Relaxed surfaces of RaGeF6 (F-43m)

Miller indices refer to the conventional cell with roughly a = 8.2 Å. A slab's termination, or an adsorbate's site, needn't be the most stable one. Unless it was free, the lattice is the bulk crystal's, which may come from another functional.

A (110) slab (24 F, 4 Ge and 4 Ra atoms), relaxed in r2SCAN:
32
Lattice="5.8478 0 0 0 8.2701 0 0 0 27.2406" pbc="T T F"
F 1.324 8.147 7.966
F 4.524 8.147 7.966
Ge 0 0.031 9.137
F 0 1.799 9.21
F 0 6.467 9.289
Ra 2.924 6.377 9.443
F 1.261 0.031 10.489
F 4.587 0.031 10.489
F 1.657 4.175 10.903
F 4.191 4.175 10.903
Ra 0 2.042 12.083
F 2.924 2.331 12.13
Ge 2.924 4.129 12.19
F 2.924 5.94 12.23
F 1.648 4.105 13.453
F 4.2 4.105 13.453
F 1.276 8.24 13.788
F 4.572 8.24 13.788
F 0 1.805 15.01
F 0 6.466 15.111
Ge 0 8.264 15.05
Ra 2.924 6.178 15.157
F 1.267 0.04 16.338
F 4.581 0.04 16.338
F 1.663 4.166 16.752
F 4.185 4.166 16.752
Ra 0 2.242 17.798
F 2.924 2.332 17.952
F 2.924 5.934 18.03
Ge 2.924 4.166 18.103
F 1.6 4.012 19.275
F 4.247 4.012 19.275

A (551) slab (54 F, 9 Ge and 9 Ra atoms), relaxed in r2SCAN with the first 27 atoms held:
72
Lattice="5.8478 0 0 2.9239 20.881 0 0 0 27.7081" pbc="T T F"
Ra 5.848 2.457 11.827
F 2.924 2.719 11.79
F 5.848 18.981 12.444
F 1.274 8.829 12.592
F 4.573 8.829 12.592
Ge 5.848 17.196 12.696
F 1.649 4.682 12.8
F 4.198 4.682 12.8
F 5.848 15.412 12.948
Ra 2.924 15.149 12.986
F 5.848 10.792 13.602
F 1.274 0.64 13.75
F 4.573 0.64 13.75
Ge 5.848 9.007 13.854
F 4.573 17.375 13.958
F 7.122 17.375 13.958
Ra 2.924 6.96 14.144
F 5.848 7.223 14.106
F 5.848 2.603 14.76
F 4.198 13.333 14.908
F 7.497 13.333 14.908
Ge 5.848 0.819 15.012
F 4.573 9.186 15.116
F 7.122 9.186 15.116
Ra 5.848 19.653 15.302
F 2.924 19.915 15.264
F 2.924 15.296 15.918
F 4.239 20.575 8.016
F 7.457 20.575 8.016
F 5.848 1.737 9.058
F 4.24 12.393 9.245
F 7.455 12.393 9.245
Ge 2.924 20.871 9.18
F 2.924 19.042 9.506
Ra 5.848 19.052 9.594
F 1.605 4.318 10.325
F 4.243 4.318 10.325
F 2.924 14.411 10.31
Ge 2.924 12.643 10.416
F 1.262 0.102 10.518
F 4.586 0.102 10.518
Ra 5.848 10.712 10.709
F 2.924 10.825 10.704
F 2.924 6.341 11.424
Ge 2.924 4.536 11.476
F 4.568 16.998 11.453
F 7.128 16.998 11.453
F 4.189 12.759 11.747
F 7.507 12.759 11.747
F 1.66 5.362 16.154
F 4.188 5.362 16.154
Ra 5.848 11.49 16.212
Ge 2.924 13.516 16.17
F 1.267 1.005 16.288
F 4.581 1.005 16.288
F 2.924 11.717 16.419
Ra 5.848 3.534 17.329
F 2.924 7.256 17.256
F 4.587 17.883 17.264
F 7.109 17.883 17.264
F 4.199 13.658 17.438
F 7.496 13.658 17.438
F 2.924 3.658 17.523
Ge 2.924 5.504 17.487
F 5.848 19.821 18.289
Ra 2.924 16.215 18.559
Ge 5.848 18.096 18.59
F 1.601 5.458 18.675
F 4.247 5.458 18.675
F 5.848 16.24 18.71
F 4.529 18.083 19.787
F 7.167 18.083 19.787

A (331) slab (36 F, 6 Ge and 6 Ra atoms), relaxed in r2SCAN with the first 21 atoms held:
48
Lattice="5.8478 0 0 2.9239 12.7451 0 0 0 27.8873" pbc="T T F"
Ra 5.848 4.025 11.572
F 4.573 10.44 11.755
F 7.122 10.44 11.755
F 1.649 6.33 12.338
F 4.198 6.33 12.338
F 5.848 12.487 12.582
Ge 5.848 10.733 12.995
F 5.848 8.978 13.408
Ra 2.924 8.72 13.469
F 1.274 2.391 13.652
F 4.573 2.391 13.652
F 4.573 11.025 14.235
F 7.122 11.025 14.235
F 5.848 4.437 14.479
Ge 5.848 2.683 14.892
F 5.848 0.929 15.306
Ra 2.924 0.671 15.367
F 1.649 7.086 15.549
F 4.198 7.086 15.549
F 1.274 2.976 16.133
F 4.573 2.976 16.133
F 1.314 0.942 8.069
F 4.533 0.942 8.069
F 5.848 3.05 8.959
Ge 5.848 1.31 9.21
Ra 5.848 12.232 9.701
F 2.924 12.261 9.666
F 1.606 5.705 9.918
F 4.241 5.705 9.918
F 1.264 1.527 10.534
F 4.584 1.527 10.534
F 2.924 7.841 10.825
Ge 2.924 6.057 11.031
F 2.924 4.298 11.583
F 2.924 9.118 16.438
Ge 2.924 7.359 16.791
Ra 5.848 5.4 16.947
F 2.924 5.591 17.191
F 4.586 11.912 17.524
F 7.11 11.912 17.524
F 4.198 7.609 18.054
F 7.498 7.609 18.054
F 2.924 1.17 18.424
Ge 5.848 12.206 18.83
Ra 2.924 10.29 18.9
F 5.848 10.364 19.073
F 4.528 12.275 20.026
F 7.168 12.275 20.026

A (210) slab (36 F, 6 Ge and 6 Ra atoms), relaxed in r2SCAN with the first 19 atoms held:
48
Lattice="8.2701 0 0 -4.135 9.2462 0 0 0 27.5843" pbc="T T F"
F 0 4.505 11.658
F 4.135 1.612 12.227
Ra 2.068 6.472 12.346
F 0 2.086 12.465
F 0 8.44 13.033
Ge 0 3.698 13.271
F 1.802 3.698 13.271
F 6.468 3.698 13.271
F 4.135 8.203 13.508
F 0 5.311 14.077
Ra 2.068 0.925 14.195
F 4.135 5.785 14.314
F 0 2.892 14.883
F -2.333 7.397 15.12
F 2.333 7.397 15.12
Ge 4.135 7.397 15.12
F 4.135 2.655 15.357
F 4.135 9.009 15.926
Ra -2.068 4.623 16.044
F 4.201 6.655 8.061
F 4.248 4.05 8.683
Ra -2.784 8.896 9.061
F -0.358 1.43 9.171
Ge 4.107 5.611 9.525
F 2.337 5.643 9.571
F -2.363 5.685 9.641
F 3.954 0.842 9.814
Ra 6.18 2.851 10.482
F 4.061 7.202 10.519
F -0.123 7.672 10.612
F 4.088 4.749 11.133
F 5.892 0.01 11.32
Ge 4.1 0.005 11.418
F 2.268 0.053 11.543
F 4.174 0.27 16.17
F 4.126 6.623 16.745
F 2.327 1.819 16.92
F 5.952 1.891 16.941
Ge 4.089 1.917 17.016
F 0.03 6.523 17.052
F 4.202 3.536 17.718
Ra 2.033 8.491 17.738
F -0.054 4.134 18.179
F 4.245 1.042 18.564
Ge 0.003 5.817 18.668
F -1.725 5.732 18.913
F 1.732 5.72 18.938
F 0.065 7.34 19.559
